Relaxed point defects in Mg6Ti9N16 (P2/m)

Each is one defect in a periodic cell, named by the atoms that it adds and removes. Nearby atoms may have rearranged, and its site needn't be the most stable one. Unless it was free, the lattice is the bulk crystal's, which may come from another functional.

One interstitial Cu atom (CuMg18N48Ti27), relaxed in r2SCAN with the lattice free:
94
Lattice="0 -9.0251 0 -10.4363 0 -0.0182 -6.9589 -18.0501 -9.9601" pbc="T T T"
Mg -14.927 -25.565 -9.965
Mg -14.9 -22.575 -9.962
Mg -14.823 -19.521 -9.97
N -13.919 -24.066 -8.614
N -8.739 -24.067 -8.575
N -11.323 -22.565 -8.615
N -13.911 -21.056 -8.61
N -8.72 -21.057 -8.627
N -11.327 -19.554 -8.619
N -13.915 -18.043 -8.616
N -8.745 -18.041 -8.571
N -11.326 -16.545 -8.609
N -6.011 -22.561 -8.463
N -6.01 -19.556 -8.504
N -6.01 -16.547 -8.454
Ti -7.761 -16.539 -7.584
Ti -12.999 -22.56 -7.535
Ti -7.753 -22.582 -7.55
Ti -5.245 -21.068 -7.467
Ti -10.34 -21.049 -7.504
Ti -12.994 -19.56 -7.533
Ti -7.778 -19.523 -7.535
Ti -5.256 -18.054 -7.494
Ti -10.364 -18.022 -7.482
Ti -13.013 -16.546 -7.535
Ti -10.36 -15.032 -7.487
Ti -5.252 -15.045 -7.489
N -9.581 -19.557 -6.339
N -6.956 -18.055 -6.334
N -12.255 -18.047 -6.276
N -9.599 -16.544 -6.326
N -12.257 -15.034 -6.275
N -6.958 -15.035 -6.335
N -9.588 -13.53 -6.339
N -12.251 -12.027 -6.282
N -6.952 -12.029 -6.335
N -14.734 -19.555 -6.205
N -14.729 -16.546 -6.205
N -14.73 -13.531 -6.202
Ti -13.915 -18.047 -5.006
Mg -8.697 -18.041 -4.997
Mg -11.271 -16.542 -4.997
Mg -6.122 -16.542 -4.998
Ti -13.915 -15.033 -5.006
Mg -8.697 -15.043 -4.997
Mg -11.267 -13.532 -5.009
Mg -6.126 -13.532 -4.985
Ti -13.915 -12.024 -5.006
Mg -8.697 -12.035 -4.997
Mg -11.265 -10.529 -5.008
Mg -6.128 -10.529 -4.986
N -2.663 -13.531 -3.792
N -2.659 -10.53 -3.79
N -2.664 -7.521 -3.789
N -10.435 -15.035 -3.66
N -5.136 -15.034 -3.72
N -7.805 -13.53 -3.656
N -10.441 -12.029 -3.66
N -5.143 -12.027 -3.712
N -7.812 -10.532 -3.655
N -10.437 -9.03 -3.66
N -5.138 -9.022 -3.719
N -7.794 -7.518 -3.668
Ti -12.148 -12.043 -2.527
Ti -7.053 -12.023 -2.491
Ti -9.615 -10.498 -2.46
Ti -4.399 -10.535 -2.462
Ti -12.137 -9.029 -2.5
Ti -7.029 -8.997 -2.513
Ti -4.38 -7.521 -2.46
Ti -12.141 -6.02 -2.505
Ti -7.033 -6.007 -2.507
Ti -4.395 -4.51 -2.459
Ti -9.632 -7.514 -2.41
Ti -9.64 -4.531 -2.445
N -11.383 -10.531 -1.491
N -11.383 -7.521 -1.541
N -11.383 -4.511 -1.531
N -6.066 -10.529 -1.376
N -8.648 -9.016 -1.424
N -3.479 -9.018 -1.379
N -6.067 -7.52 -1.386
N -8.655 -6.017 -1.42
N -3.474 -6.015 -1.38
N -6.07 -4.515 -1.379
N -8.673 -3.007 -1.367
N -3.482 -3.006 -1.384
Mg -5.217 -9.012 -0.017
Mg -2.466 -7.515 -0.029
Mg -5.217 -6.02 -0.017
Mg -2.493 -4.525 -0.032
Mg -5.217 -3.015 -0.017
Cu -10.435 -2.47 -0.026
Mg -2.57 -1.471 -0.024
